Relaxed crystal structures

Hf4CuN2 (P63/mmc), relaxed in r2SCAN:
{"group": "P6_3/mmc", "cell": {"a": 3.213, "c": 23.69}, "sites": [["Hf", "4f", "1/3", "2/3", 0.163], ["Hf", "4f", "2/3", "1/3", 0.0545], ["Cu", "2d", "2/3", "1/3", 0.25], ["N", "4e", 0, 0, 0.11]]}

Hf2AlN (P63/mmc), relaxed in r2SCANh:
{"group": "P6_3/mmc", "cell": {"a": 3.177, "c": 14.266}, "sites": [["Hf", "4f", "1/3", "2/3", 0.5896], ["Al", "2c", "1/3", "2/3", 0.25], ["N", "2a", 0, 0, 0]]}
